Relaxed surfaces of HIn2Ta3Se6 (P-3c1)

Miller indices refer to the conventional cell with roughly a = 6.0 Å, c = 17.3 Å. A slab's termination, or an adsorbate's site, needn't be the most stable one. Unless it was free, the lattice is the bulk crystal's, which may come from another functional.

A (0001) slab (2 H, 4 In, 12 Se and 6 Ta atoms), relaxed in r2SCAN+rVV10:
24
Lattice="5.9697 0 0 -2.9848 5.1699 0 0 0 31.7422" pbc="T T F"
In 0 3.447 7.728
Se 2.018 0.011 9.86
Se 4.951 1.742 9.86
Se 1.986 3.417 9.86
H 0 0 11.557
Ta 0.987 1.726 11.555
Ta -1.984 3.452 11.555
Ta 0.997 5.162 11.555
Se 2.018 0.003 13.242
Se 4.958 1.746 13.242
Se 1.979 3.42 13.242
In 2.985 1.723 15.789
In 0 3.447 15.953
Se 1.006 1.749 18.501
Se -1.973 3.424 18.501
Se 0.967 5.166 18.501
H 0 0 20.185
Ta 1.988 0.008 20.187
Ta 4.969 1.718 20.187
Ta 1.998 3.444 20.187
Se 0.999 1.753 21.882
Se -1.966 3.428 21.882
Se 0.967 5.159 21.882
In 2.985 1.723 24.014

A (10-10) slab (4 H, 8 In, 24 Se and 12 Ta atoms), relaxed in r2SCAN+rVV10 with the first 24 atoms held:
48
Lattice="5.9697 0 0 0 17.116 0 0 0 25.24" pbc="T T F"
Se 0.968 2.59 10.873
H 2.985 4.279 10.873
Ta 4.974 4.279 10.873
Se 0.968 5.968 10.873
Se 5.002 11.148 10.873
Ta 0.996 12.837 10.873
H 2.985 12.837 10.873
Se 5.002 14.527 10.873
In 0 0.137 12.596
Se 3.993 2.59 12.62
Ta 1.991 4.279 12.595
Se 3.994 5.968 12.62
In 0 8.695 12.596
Se 1.977 11.148 12.62
Ta 3.979 12.837 12.595
Se 1.976 14.527 12.62
Se 1.009 2.59 14.296
Ta 4.975 4.279 14.321
Se 1.008 5.968 14.296
In 2.985 8.421 14.32
Se 4.961 11.148 14.296
Ta 0.994 12.837 14.321
Se 4.961 14.527 14.296
In 2.985 16.979 14.32
Se 0.984 4.242 7.193
Se 4.986 12.8 7.193
In 0.405 6.989 7.877
In 5.565 15.547 7.877
Se 4.062 2.535 9.039
Se 1.908 11.093 9.039
Ta 2.284 4.167 9.156
Se 3.919 6.096 9.18
Ta 3.685 12.725 9.156
Se 2.05 14.654 9.18
Ta 1.818 4.276 16.023
Ta 4.152 12.834 16.023
Se 4.019 2.499 16.167
Se 3.937 5.959 16.229
Se 1.951 11.057 16.167
Se 2.033 14.517 16.229
H 0.692 5.557 16.769
H 5.277 14.115 16.769
In 1.239 1.396 17.271
Ta 5.465 4.233 17.302
In 4.73 9.954 17.271
Ta 0.505 12.791 17.302
Se 1.433 3.913 18.802
Se 4.537 12.471 18.802

A (11-20) slab (8 H, 16 In, 48 Se and 24 Ta atoms), relaxed in r2SCAN+rVV10 with the first 48 atoms held:
96
Lattice="10.3398 0 0 0 17.116 0 0 0 29.8242" pbc="T T F"
Ta 1.722 4.279 12.425
Ta 5.17 4.279 12.424
Ta 8.618 4.279 12.425
Se 1.747 11.148 12.411
Se 8.593 11.148 12.411
Se 1.747 14.527 12.411
Se 8.593 14.527 12.411
Se 5.17 11.148 12.452
Se 5.17 14.527 12.452
In 3.447 0.137 13.42
H 0 4.279 13.42
In 6.893 8.421 13.42
In 3.447 8.695 13.42
H 0 12.837 13.42
In 6.893 16.979 13.42
Se 1.747 2.59 14.428
Se 5.17 2.59 14.387
Se 8.593 2.59 14.428
Se 1.747 5.968 14.428
Se 5.17 5.968 14.387
Se 8.593 5.968 14.428
Ta 1.722 12.837 14.414
Ta 5.17 12.837 14.416
Ta 8.618 12.837 14.414
Ta 0 4.279 15.408
Ta 3.448 4.279 15.41
Ta 6.892 4.279 15.41
Se 0 11.148 15.437
Se 3.423 11.148 15.396
Se 6.917 11.148 15.396
Se 0 14.527 15.437
Se 3.423 14.527 15.396
Se 6.917 14.527 15.396
In 8.616 0.137 16.405
H 5.17 4.279 16.405
In 1.723 8.421 16.405
In 8.616 8.695 16.405
H 5.17 12.837 16.405
In 1.723 16.979 16.405
Se 0 2.59 17.372
Se 3.423 2.59 17.413
Se 6.917 2.59 17.413
Se 0 5.968 17.372
Se 3.423 5.968 17.413
Se 6.917 5.968 17.413
Ta 0 12.837 17.401
Ta 3.448 12.837 17.399
Ta 6.892 12.837 17.399
H 0 12.837 7.48
Ta 5.17 12.837 8.732
Ta 1.491 12.842 8.775
Ta 8.848 12.832 8.775
Se 3.376 11.114 9.299
Se 6.961 11.108 9.296
Se 3.379 14.566 9.296
Se 6.963 14.56 9.299
Se 0.008 10.926 9.514
Se 10.332 14.748 9.514
In 1.762 0.378 10.628
In 8.578 8.18 10.628
H 5.17 12.837 10.56
In 8.55 0.485 10.886
In 1.79 8.074 10.886
Se 0.001 2.687 11.201
Se 6.897 2.778 11.224
Se 3.442 5.78 11.224
Se 10.338 5.871 11.201
Se 3.446 2.591 11.392
Se 6.893 5.967 11.392
Ta 0 12.837 11.352
Ta 3.456 12.842 11.439
Ta 6.883 12.832 11.439
Ta 1.713 4.274 18.385
Ta 8.626 4.284 18.385
Se 8.616 11.149 18.432
Se 1.723 14.525 18.432
Ta 5.17 4.279 18.472
Se 5.171 11.245 18.623
Se 1.727 11.336 18.6
Se 8.612 14.338 18.6
Se 5.169 14.429 18.623
In 3.38 9.043 18.938
In 6.96 16.632 18.938
In 6.932 8.936 19.196
In 3.408 16.738 19.196
H 0 4.279 19.264
Se 5.178 2.368 20.31
Se 5.162 6.19 20.31
Se 1.791 2.55 20.528
Se 8.546 2.556 20.525
Se 1.794 6.002 20.525
Se 8.549 6.008 20.528
Ta 3.678 4.274 21.049
Ta 6.661 4.284 21.049
Ta 0 4.279 21.092
H 5.17 4.279 22.344
